Relaxed structures: PbGeTeO6

In PbGeTeO6, one Te atom in 6 was replaced by S or V. All runs used one cell of 54 atoms, in which the atoms and the lattice relaxed.

PbGeTeO6 (P312), relaxed in r2SCAN+rVV10+SOC:
{"group": "P312", "cell": {"a": 5.094, "c": 5.427}, "sites": [["Ge", "1d", "1/3", "2/3", 0.5], ["O", "6l", 0.0044, 0.3844, 0.6979], ["Pb", "1a", 0, 0, 0], ["Te", "1f", "2/3", "1/3", 0.5]]}

S substituting for Te in PbGeTeO6 (P312), 1 in 6, relaxed in r2SCAN:
{"group": "R32", "cell": {"a": 8.737, "c": 32.884}, "sites": [["Ge", "9d", 0, 0.6675, 0], ["Ge", "9e", 0, 0.6829, 0.5], ["O", "18f", 0.0616, 0.8552, 0.7999], ["O", "18f", 0.0775, 0.895, 0.4705], ["O", "18f", 0.0791, 0.8713, 0.3015], ["O", "18f", 0.0802, 0.8701, 0.6329], ["O", "18f", 0.0825, 0.8727, 0.9674], ["O", "18f", 0.0872, 0.8747, 0.1341], ["Pb", "18f", 0.0007, 0.3384, 0.9158], ["S", "3b", 0, 0, 0.5], ["Te", "3a", 0, 0, 0], ["Te", "6c", 0, 0, 0.1667], ["Te", "6c", 0, 0, 0.3345]]}

S substituting for Te in PbGeTeO6 (P312), 1 in 6, relaxed in PBEsol:
{"group": "R32", "cell": {"a": 8.767, "c": 32.639}, "sites": [["Ge", "9d", 0, 0.6675, 0], ["Ge", "9e", 0, 0.683, 0.5], ["O", "18f", 0.0615, 0.8548, 0.7993], ["O", "18f", 0.0773, 0.8953, 0.4701], ["O", "18f", 0.079, 0.871, 0.3009], ["O", "18f", 0.0802, 0.8698, 0.6323], ["O", "18f", 0.0827, 0.8725, 0.9668], ["O", "18f", 0.0871, 0.8745, 0.1336], ["Pb", "18f", 0.0009, 0.3386, 0.9157], ["S", "3b", 0, 0, 0.5], ["Te", "3a", 0, 0, 0], ["Te", "6c", 0, 0, 0.1668], ["Te", "6c", 0, 0, 0.3346]]}

S substituting for Te in PbGeTeO6 (P312), 1 in 6, relaxed in r2SCAN+rVV10+SOC:
{"group": "R32", "cell": {"a": 8.722, "c": 32.569}, "sites": [["Ge", "9d", 0, 0.6676, 0], ["Ge", "9e", 0, 0.683, 0.5], ["O", "18f", 0.0612, 0.8548, 0.7996], ["O", "18f", 0.0775, 0.8951, 0.4703], ["O", "18f", 0.0789, 0.8712, 0.3013], ["O", "18f", 0.0801, 0.8697, 0.6324], ["O", "18f", 0.0828, 0.8727, 0.9671], ["O", "18f", 0.0871, 0.8745, 0.1337], ["Pb", "18f", 0.0012, 0.3391, 0.9157], ["S", "3b", 0, 0, 0.5], ["Te", "3a", 0, 0, 0], ["Te", "6c", 0, 0, 0.1666], ["Te", "6c", 0, 0, 0.3348]]}

V substituting for Te in PbGeTeO6 (P312), 1 in 6, relaxed in r2SCAN:
{"group": "R32", "cell": {"a": 8.82, "c": 32.251}, "sites": [["Ge", "9d", 0, 0.6682, 0], ["Ge", "9e", 0, 0.6724, 0.5], ["O", "18f", 0.07, 0.8699, 0.467], ["O", "18f", 0.0778, 0.8703, 0.6333], ["O", "18f", 0.0783, 0.8689, 0.7999], ["O", "18f", 0.0796, 0.8706, 0.3002], ["O", "18f", 0.0815, 0.872, 0.9669], ["O", "18f", 0.0834, 0.874, 0.1342], ["Pb", "18f", 0.0048, 0.3241, 0.4189], ["Te", "3a", 0, 0, 0], ["Te", "6c", 0, 0, 0.1672], ["Te", "6c", 0, 0, 0.3331], ["V", "3b", 0, 0, 0.5]]}

V substituting for Te in PbGeTeO6 (P312), 1 in 6, relaxed in PBEsol:
{"group": "R32", "cell": {"a": 8.847, "c": 32.03}, "sites": [["Ge", "9d", 0, 0.6684, 0], ["Ge", "9e", 0, 0.6728, 0.5], ["O", "18f", 0.0701, 0.8709, 0.4668], ["O", "18f", 0.0779, 0.87, 0.6326], ["O", "18f", 0.0781, 0.8685, 0.7994], ["O", "18f", 0.0796, 0.8704, 0.2998], ["O", "18f", 0.0821, 0.8721, 0.9664], ["O", "18f", 0.0839, 0.8739, 0.1337], ["Pb", "18f", 0.0056, 0.3245, 0.4189], ["Te", "3a", 0, 0, 0], ["Te", "6c", 0, 0, 0.1672], ["Te", "6c", 0, 0, 0.3332], ["V", "3b", 0, 0, 0.5]]}

V substituting for Te in PbGeTeO6 (P312), 1 in 6, relaxed in r2SCAN+rVV10+SOC:
{"group": "R32", "cell": {"a": 8.805, "c": 31.909}, "sites": [["Ge", "9d", 0, 0.6725, 0], ["Ge", "9e", 0, 0.6684, 0.5], ["O", "18f", 0.0698, 0.8698, 0.9666], ["O", "18f", 0.0778, 0.8702, 0.1329], ["O", "18f", 0.0782, 0.8686, 0.2995], ["O", "18f", 0.0795, 0.8704, 0.7999], ["O", "18f", 0.0816, 0.8719, 0.4665], ["O", "18f", 0.0834, 0.874, 0.6339], ["Pb", "18f", 0.0049, 0.3238, 0.9189], ["Te", "3b", 0, 0, 0.5], ["Te", "6c", 0, 0, 0.1669], ["Te", "6c", 0, 0, 0.3327], ["V", "3a", 0, 0, 0]]}
